Relaxed structures from a DFT study of a vacancy of Zr in free-standing monolayer 1T-ZrS2

They can include metastable forms and reference structures, such as a clean host or a free molecule. Learned potentials proposed many of the starting structures, and made any amorphous part.

A slab (S72Zr35), relaxed in HSE06:
107
Lattice="22.0655 0 0 -11.0328 19.1093 0 0 0 19" pbc="T T F"
S 0.001 4.285 7.916
S 3.761 4.301 7.923
S 18.31 4.295 7.924
S 9.189 1.074 8.006
S 12.876 1.074 8.005
S 11.033 4.262 8.047
S -1.88 7.459 8.016
S 1.881 7.46 8.017
S 0 10.624 8.031
S -1.854 13.786 8.045
S 1.853 13.786 8.046
S -3.715 16.949 8.034
S 3.713 16.948 8.035
S 0 16.97 8.009
S 1.643 1.035 8.087
S 5.429 1.046 8.093
S 16.634 1.045 8.091
S 20.422 1.03 8.083
S 7.332 4.253 8.067
S 14.734 4.251 8.065
S 5.524 7.432 8.082
S 9.19 7.433 8.105
S 12.875 7.432 8.104
S 16.543 7.43 8.079
S -3.701 10.621 8.068
S 3.701 10.622 8.071
S 7.364 10.612 8.12
S 11.032 10.608 8.131
S 14.701 10.611 8.117
S -5.545 13.796 8.108
S 5.544 13.796 8.11
S 11.032 16.834 8.144
S 9.185 13.777 8.154
S 12.88 13.777 8.154
S -7.371 17.024 8.151
S 7.368 17.021 8.15
Zr 1.994 3.339 9.191
Zr 20.078 3.333 9.195
S -0.002 0.952 9.369
Zr 0 6.421 9.368
Zr -3.704 19.085 9.38
Zr 0 19.088 9.427
Zr 3.703 19.084 9.381
Zr 5.561 3.131 9.51
Zr 16.506 3.13 9.507
Zr 9.205 3.177 9.458
Zr 12.861 3.177 9.458
Zr 7.361 6.368 9.535
Zr 11.033 6.38 9.522
Zr 14.706 6.367 9.532
Zr -3.713 6.453 9.519
Zr 3.714 6.456 9.523
Zr -1.837 9.59 9.461
Zr 1.836 9.59 9.463
Zr 5.551 9.599 9.528
Zr 16.515 9.597 9.525
Zr -3.691 12.749 9.512
Zr 3.69 12.749 9.514
Zr -0.001 12.768 9.473
Zr -1.852 15.93 9.457
Zr 1.85 15.93 9.457
Zr 9.2 9.567 9.557
Zr 12.866 9.567 9.555
Zr 7.395 12.783 9.593
Zr 11.033 12.771 9.566
Zr 14.67 12.783 9.591
Zr -5.558 15.898 9.553
Zr 5.556 15.897 9.555
Zr 9.273 16.011 9.591
Zr 12.79 16.012 9.591
Zr -7.409 19.004 9.733
Zr 7.406 19.003 9.73
S -1.793 5.241 10.804
S 1.794 5.242 10.804
S 7.355 2.093 10.897
S 11.033 2.104 10.882
S 14.712 2.093 10.896
S 3.537 2.24 10.851
S 18.53 2.236 10.851
S 5.489 5.295 10.925
S 9.193 5.272 10.935
S 12.874 5.272 10.934
S 16.578 5.294 10.923
S -3.644 8.49 10.94
S -0.001 8.467 10.871
S 3.643 8.492 10.943
S -1.822 11.673 10.916
S 1.82 11.674 10.917
S -3.644 14.866 10.934
S -0.001 14.875 10.893
S 3.643 14.867 10.935
S -1.844 18.061 10.858
S 1.842 18.061 10.858
S 7.341 8.476 10.971
S 11.033 8.463 10.98
S 14.725 8.475 10.969
S -5.48 11.656 10.974
S 5.479 11.657 10.977
S 9.195 11.652 11.01
S 12.871 11.651 11.008
S -7.311 14.838 11.015
S 7.31 14.838 11.016
S 11.032 14.832 11.047
S -5.437 18.046 10.969
S 5.435 18.046 10.969
S -9.072 17.996 11.084
S 9.067 17.995 11.083

A slab (S72Zr35, charge -1, net moment 1 μB), relaxed in r2SCAN+rVV10:
107
Lattice="22.0701 0 0 -11.035 19.1132 0 0 0 19" pbc="T T F"
S 1.971 1.193 7.53
S 5.606 1.074 7.778
S 3.722 4.33 7.815
S -0.148 4.303 7.88
S 7.39 4.269 7.933
S -7.387 16.823 7.854
S -3.644 16.977 7.94
S 9.225 1.055 7.991
S 11.061 4.251 8.043
S 16.525 7.432 8.048
S -1.883 7.451 7.996
S 1.823 7.475 7.954
S 5.534 7.482 7.987
S 9.209 7.459 8.039
S -3.691 10.608 8.005
S 0.005 10.643 8.005
S 14.689 10.603 8.041
S 3.7 10.671 8.049
S 12.812 13.746 8.044
S -5.53 13.751 7.98
S -1.814 13.808 7.997
S 0.051 16.992 8.049
S 12.919 1.057 8.106
S 14.723 4.232 8.111
S 18.323 4.246 8.075
S 12.871 7.437 8.074
S 11.025 10.646 8.114
S 7.376 10.681 8.1
S 1.883 13.835 8.083
S 5.559 13.883 8.181
S 3.763 16.994 8.183
S 16.652 1.013 8.267
S 20.158 1.01 8.304
S 9.216 13.981 8.306
S 7.507 17.016 8.425
S 11.19 17.455 8.72
Zr 3.577 0.053 8.927
Zr 1.772 3.097 9.054
Zr 5.465 3.175 9.263
Zr -5.506 15.959 9.346
Zr 9.17 3.174 9.414
Zr 3.64 6.34 9.366
Zr -0.002 6.355 9.394
Zr 7.331 6.365 9.415
Zr -1.833 9.556 9.44
Zr 1.844 9.557 9.437
Zr -3.664 12.751 9.415
Zr -1.829 15.936 9.438
Zr -3.721 19.111 9.386
Zr 11.038 0.008 9.485
Zr -1.821 3.158 9.509
Zr 12.873 3.183 9.531
Zr -3.664 6.346 9.483
Zr 11.021 6.359 9.492
Zr 14.712 6.366 9.519
Zr -5.499 9.525 9.474
Zr 5.509 9.558 9.482
Zr 9.186 9.552 9.517
Zr 12.86 9.55 9.528
Zr -7.318 12.676 9.469
Zr 0.019 12.748 9.464
Zr -9.104 15.772 9.471
Zr 14.761 0.02 9.604
Zr 16.57 3.181 9.589
Zr 3.701 12.758 9.552
Zr 7.381 12.776 9.581
Zr 11.004 12.75 9.611
Zr 1.858 15.948 9.553
Zr 5.553 15.965 9.709
Zr 18.497 0.008 9.956
Zr 9.2 16.034 10.061
S -9.659 18.135 10.284
S 3.591 2.007 10.565
S 0.074 2.142 10.681
S 1.837 5.21 10.718
S -5.672 18.112 10.665
S 7.272 2.127 10.789
S 5.475 5.242 10.788
S -3.697 14.884 10.837
S 10.98 2.131 10.918
S 9.151 5.29 10.881
S -1.809 5.382 10.91
S -3.667 8.526 10.909
S 0.006 8.488 10.859
S 3.663 8.459 10.863
S 7.334 8.455 10.913
S 14.728 8.506 10.945
S -5.493 11.697 10.902
S -1.845 11.689 10.878
S 1.821 11.664 10.921
S -7.278 14.887 10.902
S -0.031 14.866 10.92
S -1.901 18.062 10.863
S 14.682 2.158 11.02
S 12.851 5.322 10.956
S 16.556 5.364 10.973
S 11.024 8.479 10.955
S 9.196 11.643 11.018
S 5.51 11.652 10.975
S 12.932 11.664 10.964
S 3.641 14.847 11.036
S 1.788 18.061 10.981
S 18.409 2.281 11.118
S 11.204 14.803 11.106
S 7.299 14.79 11.199
S 5.415 18.051 11.166
S 9.012 17.995 11.47

A slab (S72Zr35, charge -2), relaxed in r2SCAN+rVV10:
107
Lattice="22.0701 0 0 -11.035 19.1132 0 0 0 19" pbc="T T F"
S 1.976 1.239 7.668
S 5.61 1.069 7.856
S 3.709 4.306 7.9
S -7.356 16.833 7.908
S 9.212 1.043 8.044
S -0.076 4.293 7.961
S 7.386 4.255 7.97
S 9.211 7.447 8.033
S -1.859 7.452 8.042
S 1.814 7.475 7.993
S 5.543 7.48 7.992
S -5.514 13.756 8.039
S -3.643 16.976 8.017
S 12.888 1.046 8.123
S 20.057 1.076 8.124
S 11.05 4.241 8.053
S 14.705 4.238 8.092
S 18.342 4.265 8.07
S 12.875 7.435 8.07
S 16.535 7.439 8.062
S -3.678 10.612 8.054
S 0 10.644 8.055
S 11.038 10.633 8.095
S 14.705 10.606 8.061
S 3.686 10.665 8.059
S 7.376 10.669 8.075
S 12.838 13.746 8.05
S -1.818 13.81 8.061
S 1.862 13.83 8.11
S 0.031 16.986 8.097
S 16.541 1.031 8.184
S 5.538 13.866 8.153
S 9.228 13.95 8.247
S 3.728 16.991 8.181
S 7.488 16.949 8.313
S 11.225 17.435 8.696
Zr 3.557 0.061 9.004
Zr 1.743 3.095 9.32
Zr 5.456 3.18 9.325
Zr 3.645 6.334 9.374
Zr 7.335 6.365 9.428
Zr -5.509 15.962 9.426
Zr 11.039 0.009 9.53
Zr -1.772 3.071 9.501
Zr 9.169 3.17 9.451
Zr 12.88 3.174 9.529
Zr 16.59 3.173 9.538
Zr -3.644 6.313 9.503
Zr -0.006 6.334 9.469
Zr 11.028 6.353 9.488
Zr 14.722 6.356 9.513
Zr -5.489 9.509 9.504
Zr -1.829 9.543 9.496
Zr 1.848 9.547 9.478
Zr 12.864 9.546 9.528
Zr 5.51 9.559 9.478
Zr 9.188 9.554 9.495
Zr -7.313 12.669 9.503
Zr -3.662 12.747 9.479
Zr 0.021 12.74 9.52
Zr 7.385 12.785 9.537
Zr -9.102 15.768 9.499
Zr -1.831 15.934 9.513
Zr -3.728 19.111 9.467
Zr 14.765 0.012 9.632
Zr 3.707 12.759 9.557
Zr 11.003 12.753 9.578
Zr 1.857 15.945 9.579
Zr 18.521 0.039 9.682
Zr 5.555 15.979 9.679
Zr 9.205 16.063 9.996
S -9.672 18.111 10.306
S 3.649 1.989 10.689
S 1.874 5.302 10.821
S 5.493 5.266 10.825
S -5.659 18.098 10.756
S 7.294 2.137 10.852
S 10.993 2.141 10.948
S 0.077 2.28 10.876
S 9.164 5.303 10.897
S -1.827 5.36 10.936
S -3.674 8.514 10.946
S 0.015 8.497 10.916
S 3.687 8.475 10.884
S 7.347 8.467 10.91
S 11.022 8.481 10.946
S -5.501 11.683 10.946
S -1.84 11.682 10.939
S -3.692 14.872 10.911
S -1.891 18.062 10.931
S 14.692 2.168 11.014
S 18.393 2.212 11.043
S 12.854 5.322 10.954
S 16.548 5.337 10.966
S 14.721 8.493 10.954
S 9.193 11.646 10.988
S 1.839 11.665 10.955
S 5.529 11.659 10.963
S 12.915 11.656 10.967
S 3.66 14.846 11.037
S -7.288 14.871 10.953
S -0.018 14.862 10.974
S 1.788 18.054 11.015
S 7.307 14.791 11.147
S 11.173 14.79 11.093
S 5.454 18.056 11.104
S 8.978 18.023 11.332

A slab (S72Zr35, charge +2), relaxed in HSE06:
107
Lattice="22.0655 0 0 -11.0328 19.1093 0 0 0 19" pbc="T T F"
S 2.015 1.165 7.261
S 5.644 1.103 7.59
S 3.777 4.338 7.595
S 1.873 7.455 7.719
S 0.026 10.626 7.726
S -1.814 13.814 7.719
S -3.638 17.003 7.706
S -0.251 4.22 7.785
S 7.414 4.28 7.821
S -1.92 7.406 7.779
S -3.734 10.579 7.757
S -5.577 13.74 7.767
S -7.502 16.783 7.772
S 9.244 1.081 7.859
S 16.478 7.392 7.914
S 5.557 7.463 7.866
S 14.643 10.568 7.908
S 3.746 10.659 7.858
S 1.92 13.845 7.86
S 0.075 17.022 7.85
S 12.962 1.072 8.031
S 11.09 4.257 7.982
S 12.876 7.431 8.037
S 9.232 7.472 7.982
S 7.407 10.686 8.032
S 14.776 4.2 8.106
S 18.361 4.175 8.064
S 11.025 10.693 8.1
S 12.797 13.811 8.052
S 5.605 13.913 8.1
S 3.821 17.006 8.099
S 16.77 0.951 8.4
S 9.207 14.047 8.395
S 7.557 17.101 8.584
Zr 3.648 0.075 8.672
Zr 1.89 3.12 8.677
S 20.885 0.59 8.865
S 10.95 17.79 8.868
Zr 5.517 3.184 9.102
Zr 0.068 6.434 9.088
Zr -1.821 9.577 9.127
Zr -3.648 12.741 9.118
Zr -5.425 15.95 9.073
Zr 7.339 0.005 9.217
Zr 3.674 6.351 9.228
Zr 1.859 9.583 9.188
Zr 0.019 12.749 9.163
Zr -1.803 15.926 9.176
Zr 11.03 0.005 9.343
Zr 9.188 3.175 9.312
Zr 7.345 6.368 9.315
Zr 18.314 6.474 9.311
Zr 5.521 9.548 9.35
Zr -5.516 9.554 9.298
Zr 14.765 12.621 9.299
Zr 3.69 12.731 9.349
Zr 1.838 15.938 9.345
Zr 11.013 6.358 9.436
Zr 14.715 0.009 9.533
Zr 12.86 3.182 9.476
Zr 14.681 6.355 9.493
Zr 9.187 9.545 9.473
Zr 12.845 9.535 9.487
Zr 7.367 12.737 9.532
Zr 16.53 3.158 9.636
Zr -1.906 3.522 9.564
Zr 11.001 12.736 9.627
Zr -8.933 15.697 9.551
Zr 5.465 15.894 9.68
S -0.112 1.684 10.205
S -9.628 18.166 10.202
S 3.503 2.019 10.306
Zr 9.054 15.95 10.263
Zr 7.309 18.974 10.263
S 1.803 5.137 10.426
S -5.68 18.098 10.415
S 7.247 2.106 10.635
S 5.451 5.218 10.64
S -0.002 8.481 10.574
S -1.839 11.68 10.573
S -3.689 14.867 10.561
S 3.617 8.451 10.668
S -3.623 8.558 10.695
S 1.78 11.649 10.665
S -5.434 11.695 10.688
S -0.056 14.828 10.659
S -1.905 18.013 10.657
S 10.968 2.099 10.808
S 9.138 5.273 10.786
S -1.771 5.515 10.813
S 7.306 8.447 10.811
S 14.774 8.531 10.837
S 5.445 11.628 10.837
S -7.141 14.818 10.8
S 1.758 18.009 10.833
S 12.851 5.311 10.901
S 16.603 5.403 10.892
S 11.027 8.474 10.898
S 12.983 11.678 10.883
S 3.56 14.795 10.888
S 14.664 2.133 10.989
S 9.184 11.633 10.985
S 18.527 2.287 11.06
S 11.248 14.9 11.05
S 7.162 14.7 11.23
S 5.281 17.96 11.23
S 8.856 17.85 11.739

A slab (S72Zr35, charge +1, net moment 1 μB), relaxed in HSE06:
107
Lattice="22.0655 0 0 -11.0328 19.1093 0 0 0 19" pbc="T T F"
S 2.042 1.181 7.334
S 5.648 1.097 7.729
S 3.772 4.345 7.732
S -0.219 4.279 7.836
S -7.44 16.783 7.835
S 1.855 7.474 7.9
S -1.809 13.807 7.949
S -3.634 16.98 7.896
S 9.241 1.073 8.009
S 7.401 4.275 7.965
S -1.921 7.438 7.958
S 5.548 7.469 8.013
S -3.719 10.593 7.977
S 0.02 10.639 7.951
S 3.727 10.667 8.041
S -5.554 13.728 7.956
S 0.068 17.004 8.037
S 18.282 4.222 8.1
S 11.066 4.258 8.113
S 16.491 7.413 8.079
S 9.218 7.457 8.115
S 14.664 10.576 8.079
S 12.796 13.722 8.101
S 1.906 13.84 8.059
S 12.943 1.069 8.154
S 14.737 4.224 8.208
S 12.867 7.43 8.168
S 7.396 10.675 8.158
S 11.025 10.653 8.21
S 5.594 13.902 8.216
S 3.804 17.004 8.214
S 16.741 0.991 8.428
S 9.227 14.003 8.43
S 7.564 17.107 8.577
Zr 3.62 0.056 8.781
S 20.687 0.936 8.775
Zr 1.856 3.108 8.783
S 11.152 17.451 8.777
Zr 5.493 3.173 9.24
Zr 0.038 6.391 9.271
Zr -5.478 15.949 9.266
Zr 3.653 6.348 9.363
Zr -1.816 9.575 9.356
Zr 1.852 9.572 9.393
Zr -3.649 12.75 9.353
Zr 0.026 12.756 9.407
Zr -1.817 15.929 9.389
Zr -3.708 19.101 9.359
Zr 11.033 0.001 9.492
Zr 9.173 3.168 9.457
Zr -1.963 3.402 9.494
Zr 7.328 6.361 9.459
Zr -3.727 6.457 9.482
Zr -5.516 9.555 9.485
Zr 5.515 9.557 9.498
Zr -7.304 12.651 9.482
Zr 3.703 12.75 9.532
Zr -9.067 15.706 9.494
Zr 1.86 15.944 9.53
Zr 14.743 0.011 9.63
Zr 12.85 3.182 9.59
Zr 11.007 6.356 9.576
Zr 14.683 6.361 9.615
Zr 9.179 9.538 9.594
Zr 12.848 9.537 9.617
Zr 7.38 12.764 9.632
Zr 16.512 3.165 9.717
Zr 10.994 12.718 9.72
Zr 5.538 15.938 9.757
S -0.123 1.667 10.222
Zr 9.174 16.003 10.217
S -9.651 18.172 10.22
Zr 7.413 19.056 10.214
S 3.469 2.003 10.42
S 1.802 5.111 10.565
S -5.706 18.117 10.562
S 7.232 2.106 10.777
S 5.439 5.211 10.779
S 3.634 8.438 10.836
S 0.002 8.463 10.772
S -1.838 11.68 10.806
S -3.704 14.883 10.769
S -1.908 18.039 10.831
S 10.967 2.108 10.947
S 9.13 5.272 10.927
S -1.769 5.393 10.881
S -3.634 8.534 10.889
S -5.459 11.697 10.888
S 1.81 11.655 10.871
S -7.247 14.882 10.879
S -0.036 14.852 10.869
S 12.846 5.307 11.027
S 16.586 5.388 11.017
S 7.309 8.445 10.951
S 11.018 8.473 11.029
S 14.754 8.519 10.992
S 5.483 11.644 10.982
S 12.96 11.672 11.018
S 3.628 14.836 11.028
S 1.791 18.038 10.978
S 14.666 2.135 11.087
S 9.181 11.636 11.09
S 18.47 2.333 11.153
S 11.254 14.833 11.153
S 7.259 14.765 11.267
S 5.383 18.016 11.265
S 8.986 17.93 11.666

A slab (S72Zr35, charge +1, net moment 1 μB), relaxed in HSE06:
107
Lattice="22.0655 0 0 -11.0328 19.1093 0 0 0 19" pbc="T T F"
S 2.014 1.091 7.577
S 3.745 4.307 7.827
S 5.621 1.063 7.887
S -0.172 4.333 7.888
S 7.381 4.249 8.021
S -1.901 7.462 8.01
S 1.852 7.473 7.967
S 5.535 7.45 8.041
S -3.703 10.614 8.03
S 0.019 10.646 8.007
S -5.537 13.759 8.033
S -1.812 13.816 8.02
S -7.454 16.801 7.99
S -3.65 16.984 8.008
S 9.229 1.055 8.076
S 11.051 4.242 8.12
S 18.284 4.259 8.086
S 9.208 7.439 8.117
S 16.504 7.432 8.089
S 7.39 10.646 8.144
S 14.68 10.586 8.098
S 3.72 10.654 8.064
S 1.894 13.841 8.085
S 0.058 17.002 8.085
S 12.941 1.059 8.159
S 14.719 4.234 8.176
S 12.864 7.426 8.151
S 11.024 10.631 8.195
S 12.821 13.751 8.166
S 5.593 13.87 8.19
S 3.782 17.012 8.188
S 16.73 1.001 8.336
S 9.222 13.964 8.392
S 7.587 17.033 8.484
S 20.609 1.084 8.651
Zr 1.819 3.099 8.936
Zr 3.641 0.045 9.031
Zr 5.483 3.174 9.355
Zr 3.639 6.336 9.414
Zr 0.027 6.394 9.36
Zr -1.817 9.579 9.423
Zr 1.847 9.57 9.443
Zr -3.651 12.748 9.432
Zr -5.478 15.939 9.404
S 11.413 17.755 9.431
Zr 11.041 0.006 9.537
Zr 9.177 3.166 9.501
Zr -1.955 3.42 9.524
Zr 7.331 6.349 9.483
Zr -3.719 6.462 9.504
Zr 5.504 9.526 9.514
Zr -5.513 9.56 9.511
Zr -7.308 12.662 9.513
Zr 3.697 12.746 9.53
Zr 0.024 12.754 9.461
Zr -1.816 15.929 9.464
Zr -3.697 19.099 9.484
Zr 14.752 0.03 9.627
Zr 12.864 3.185 9.584
Zr 11.013 6.345 9.566
Zr 14.69 6.363 9.593
Zr 9.191 9.516 9.597
Zr 12.86 9.525 9.601
Zr 7.362 12.692 9.604
Zr 1.856 15.942 9.557
Zr 16.538 3.189 9.651
Zr 11.02 12.689 9.701
Zr -9.055 15.72 9.661
Zr 5.519 15.951 9.657
Zr 18.469 0 10.014
S -0.223 1.724 10.232
Zr 9.092 15.852 10.157
S 3.493 2.068 10.585
S 1.803 5.138 10.671
S -5.636 18.092 10.743
S 5.45 5.241 10.844
S 0.011 8.495 10.843
S -9.196 18.02 10.833
S 7.263 2.124 10.868
S 9.147 5.282 10.949
S -1.791 5.431 10.939
S 3.647 8.447 10.88
S -3.647 8.538 10.928
S -5.469 11.688 10.935
S -1.826 11.689 10.875
S 1.836 11.671 10.909
S -3.677 14.872 10.868
S -0.003 14.858 10.925
S -1.861 18.038 10.915
S 10.996 2.117 10.974
S 12.856 5.306 11.016
S 16.572 5.374 11.004
S 7.315 8.445 10.962
S 11.025 8.464 11.022
S 14.742 8.507 10.993
S 5.496 11.648 10.985
S 12.943 11.647 11.028
S -7.222 14.831 11.003
S 3.678 14.852 11.012
S 1.839 18.046 10.995
S 14.694 2.139 11.057
S 18.418 2.3 11.129
S 9.172 11.621 11.073
S 11.17 14.771 11.18
S 5.483 18.035 11.181
S 7.243 14.764 11.264
S 9.168 17.973 11.423

A slab (S72Zr35, net moment 2 μB), relaxed in HSE06:
107
Lattice="22.0655 0 0 -11.0328 19.1093 0 0 0 19" pbc="T T F"
S 1.906 1.184 7.616
S 5.582 1.082 7.797
S -0.143 4.302 7.903
S 3.74 4.347 7.862
S -7.387 16.82 7.886
S 9.211 1.059 7.993
S 7.383 4.276 7.973
S -1.884 7.438 8.024
S 1.851 7.47 8
S -3.689 10.591 8.036
S 0.018 10.626 8.038
S -5.532 13.735 8.01
S -1.814 13.788 8.015
S -3.65 16.965 7.95
S 0.045 16.976 8.044
S 12.908 1.058 8.089
S 14.728 4.232 8.129
S 18.333 4.215 8.084
S 11.053 4.257 8.06
S 12.873 7.433 8.113
S 16.535 7.408 8.078
S 5.534 7.479 8.054
S 9.206 7.458 8.089
S 14.694 10.584 8.081
S 3.709 10.652 8.099
S 12.817 13.727 8.084
S 1.885 13.811 8.099
S 20.09 1.025 8.234
S 11.026 10.634 8.164
S 7.379 10.671 8.156
S 5.566 13.857 8.205
S 3.76 16.974 8.169
S 16.648 1.025 8.256
S 9.215 13.966 8.336
S 7.493 17.006 8.419
S 11.204 17.423 8.717
Zr 3.6 0.047 8.965
Zr 1.821 3.127 9.052
Zr 5.485 3.174 9.306
Zr 9.171 3.169 9.427
Zr 3.659 6.346 9.441
Zr 0.023 6.372 9.384
Zr -3.659 12.742 9.432
Zr -5.505 15.943 9.355
Zr -1.832 15.923 9.434
Zr -3.712 19.098 9.38
Zr 11.032 -0.001 9.464
Zr -1.874 3.245 9.501
Zr 12.857 3.177 9.519
Zr -3.684 6.379 9.501
Zr 7.34 6.365 9.464
Zr 11.018 6.354 9.521
Zr 14.698 6.355 9.548
Zr -5.504 9.533 9.501
Zr -1.821 9.557 9.455
Zr 1.851 9.563 9.484
Zr 5.517 9.554 9.539
Zr -7.315 12.67 9.501
Zr 0.02 12.744 9.481
Zr -9.098 15.757 9.5
Zr 1.85 15.934 9.539
Zr 14.739 0.004 9.562
Zr 16.535 3.165 9.618
Zr 9.191 9.548 9.568
Zr 12.859 9.539 9.57
Zr 11.01 12.738 9.647
Zr 3.702 12.751 9.576
Zr 7.381 12.763 9.622
Zr 5.54 15.946 9.695
Zr 7.413 19.096 9.949
Zr 9.191 16.014 10.036
S -9.658 18.117 10.284
S 3.591 2.013 10.581
S 1.82 5.203 10.746
S -5.671 18.111 10.665
S 7.281 2.107 10.797
S 0.1 2.223 10.768
S 5.484 5.23 10.833
S -3.691 14.878 10.838
S -1.899 18.054 10.847
S 10.985 2.114 10.903
S -1.785 5.34 10.919
S 9.162 5.272 10.904
S -3.652 8.493 10.925
S 0.003 8.47 10.873
S 3.662 8.459 10.914
S -5.481 11.676 10.921
S -1.842 11.677 10.889
S 1.818 11.665 10.943
S -7.265 14.873 10.917
S -0.03 14.865 10.914
S 1.788 18.056 10.949
S 14.67 2.131 11.003
S 12.854 5.297 10.965
S 16.565 5.35 10.979
S 7.341 8.449 10.958
S 11.031 8.464 10.988
S 14.737 8.49 10.966
S 5.51 11.661 11.009
S 12.935 11.658 10.992
S 3.638 14.853 11.029
S 18.411 2.274 11.099
S 9.198 11.643 11.052
S 11.192 14.808 11.115
S 5.398 18.044 11.14
S 7.304 14.816 11.204
S 9.054 18.051 11.384

A slab (S72Zr35), relaxed in HSE06:
107
Lattice="22.0655 0 0 -11.0328 19.1093 0 0 0 19" pbc="T T F"
S 2.008 1.16 7.412
S 5.615 1.068 7.781
S 3.731 4.327 7.784
S -7.377 16.761 7.839
S -0.208 4.338 7.852
S -3.63 16.965 7.948
S 9.225 1.054 8.022
S 7.368 4.253 7.974
S -1.91 7.46 8.001
S 1.844 7.48 7.953
S 5.525 7.46 8.023
S -3.699 10.601 8.018
S 0.022 10.646 8.005
S -5.524 13.722 7.994
S -1.8 13.803 8.003
S 12.932 1.059 8.139
S 11.044 4.243 8.09
S 18.266 4.256 8.085
S 9.198 7.44 8.089
S 12.859 7.421 8.132
S 16.5 7.424 8.08
S 14.682 10.573 8.076
S 3.717 10.669 8.065
S 7.383 10.668 8.136
S 12.821 13.683 8.072
S 1.904 13.838 8.091
S 0.067 16.993 8.064
S 14.715 4.231 8.171
S 11.022 10.623 8.165
S 5.591 13.899 8.204
S 3.801 17.002 8.206
S 16.735 1.003 8.376
S 9.235 13.989 8.369
S 7.575 17.113 8.527
S 20.622 1.053 8.736
S 11.224 17.34 8.733
Zr 3.574 0.007 8.856
Zr 1.795 3.089 8.859
Zr 5.454 3.148 9.276
Zr 0.022 6.388 9.344
Zr -5.49 15.932 9.335
Zr 3.635 6.336 9.394
Zr 7.315 6.348 9.45
Zr -1.815 9.577 9.417
Zr 1.855 9.571 9.441
Zr -3.646 12.748 9.414
Zr -1.816 15.929 9.438
Zr -3.727 19.088 9.39
Zr 11.033 -0.001 9.502
Zr 9.157 3.159 9.45
Zr -1.964 3.404 9.51
Zr 10.998 6.349 9.539
Zr -3.725 6.452 9.502
Zr -5.516 9.554 9.497
Zr 5.517 9.554 9.501
Zr -7.307 12.655 9.495
Zr 0.036 12.759 9.462
Zr -9.068 15.704 9.488
Zr 14.761 0.02 9.612
Zr 12.85 3.179 9.563
Zr 14.68 6.36 9.583
Zr 9.179 9.536 9.559
Zr 12.848 9.531 9.579
Zr 3.719 12.759 9.553
Zr 7.399 12.772 9.607
Zr 1.877 15.949 9.553
Zr 16.524 3.176 9.665
Zr 11.012 12.721 9.656
Zr 5.579 15.96 9.727
Zr 9.238 16.018 10.142
Zr 7.459 19.1 10.146
S -0.191 1.767 10.265
S -9.589 18.055 10.262
S 3.457 1.994 10.475
S 1.798 5.119 10.631
S -5.701 18.103 10.625
S 7.233 2.105 10.798
S 5.442 5.209 10.799
S 0.01 8.485 10.833
S -3.681 14.875 10.828
S 10.968 2.115 10.939
S 9.131 5.27 10.912
S -1.788 5.425 10.926
S 3.651 8.44 10.865
S 7.318 8.439 10.938
S -3.649 8.535 10.92
S -5.467 11.682 10.916
S -1.827 11.685 10.866
S 1.836 11.668 10.912
S -7.232 14.85 10.913
S -0.011 14.864 10.912
S -1.898 18.048 10.863
S 12.835 5.306 10.997
S 16.558 5.387 11.003
S 11.014 8.463 10.994
S 14.734 8.507 10.978
S 5.51 11.648 10.98
S 9.191 11.628 11.047
S 12.945 11.647 10.996
S 3.666 14.855 11.03
S 1.809 18.054 10.982
S 14.665 2.144 11.053
S 11.242 14.77 11.147
S 18.411 2.347 11.16
S 7.303 14.78 11.219
S 5.419 18.04 11.221
S 9.027 17.948 11.588

A slab (S72Zr35, charge -1, net moment 1 μB), relaxed in HSE06:
107
Lattice="22.0655 0 0 -11.0328 19.1093 0 0 0 19" pbc="T T F"
S 2.012 1.163 7.418
S 5.616 1.068 7.781
S 3.731 4.332 7.782
S -7.372 16.764 7.848
S -0.202 4.345 7.852
S 9.225 1.051 8.02
S 7.367 4.254 7.968
S -1.902 7.47 8.009
S 1.84 7.486 7.956
S 5.521 7.465 8.02
S -3.689 10.61 8.031
S 0.017 10.648 8.014
S -5.515 13.728 8.006
S -1.803 13.801 8.013
S -3.63 16.962 7.954
S 12.93 1.057 8.129
S 11.043 4.244 8.071
S 18.268 4.263 8.068
S 9.196 7.443 8.071
S 12.862 7.426 8.111
S 16.507 7.432 8.06
S 14.69 10.58 8.058
S 3.712 10.673 8.071
S 7.379 10.671 8.127
S 12.825 13.69 8.064
S 1.901 13.838 8.102
S 0.066 16.99 8.071
S 14.716 4.23 8.153
S 11.02 10.63 8.15
S 5.586 13.899 8.203
S 3.796 17 8.204
S 16.734 1.001 8.366
S 9.233 13.994 8.364
S 7.57 17.112 8.521
S 20.622 1.055 8.737
S 11.224 17.335 8.738
Zr 3.579 0.009 8.865
Zr 1.796 3.096 8.867
Zr 5.459 3.153 9.277
Zr 9.162 3.165 9.445
Zr 3.635 6.343 9.397
Zr 0.017 6.394 9.356
Zr 7.321 6.354 9.445
Zr -1.824 9.577 9.44
Zr -3.652 12.743 9.439
Zr -5.488 15.929 9.351
Zr -3.723 19.087 9.395
Zr 11.033 0.001 9.503
Zr -1.969 3.413 9.499
Zr 11.006 6.355 9.525
Zr -3.73 6.462 9.5
Zr 9.185 9.535 9.55
Zr -5.516 9.556 9.5
Zr 1.847 9.576 9.453
Zr 5.516 9.556 9.502
Zr -7.303 12.65 9.497
Zr 0.027 12.756 9.478
Zr -9.064 15.699 9.496
Zr -1.817 15.923 9.452
Zr 14.755 0.024 9.607
Zr 12.849 3.188 9.552
Zr 16.52 3.183 9.648
Zr 14.684 6.368 9.562
Zr 12.856 9.535 9.561
Zr 11.015 12.717 9.644
Zr 3.712 12.757 9.56
Zr 7.398 12.768 9.605
Zr 1.87 15.947 9.56
Zr 5.573 15.958 9.726
Zr 9.236 16.016 10.134
Zr 7.453 19.103 10.134
S -0.192 1.779 10.263
S -9.587 18.055 10.263
S 3.461 1.998 10.479
S 1.799 5.117 10.637
S -5.703 18.11 10.634
S 7.236 2.111 10.8
S 5.446 5.212 10.8
S -3.685 14.881 10.848
S 10.967 2.122 10.934
S 9.132 5.274 10.903
S -1.793 5.42 10.933
S 3.653 8.44 10.876
S 7.321 8.439 10.933
S -3.657 8.531 10.941
S 0.011 8.48 10.851
S -5.476 11.68 10.939
S -1.831 11.685 10.89
S 1.836 11.668 10.933
S -7.236 14.848 10.929
S -0.011 14.867 10.933
S -1.899 18.055 10.875
S 14.664 2.15 11.048
S 12.837 5.311 10.99
S 16.549 5.384 10.993
S 11.016 8.464 10.989
S 14.722 8.502 10.969
S 5.512 11.647 10.984
S 9.194 11.627 11.045
S 12.936 11.643 10.99
S 3.666 14.857 11.037
S 1.808 18.061 10.985
S 18.406 2.348 11.15
S 11.236 14.767 11.146
S 7.303 14.78 11.22
S 5.417 18.045 11.221
S 9.021 17.949 11.582
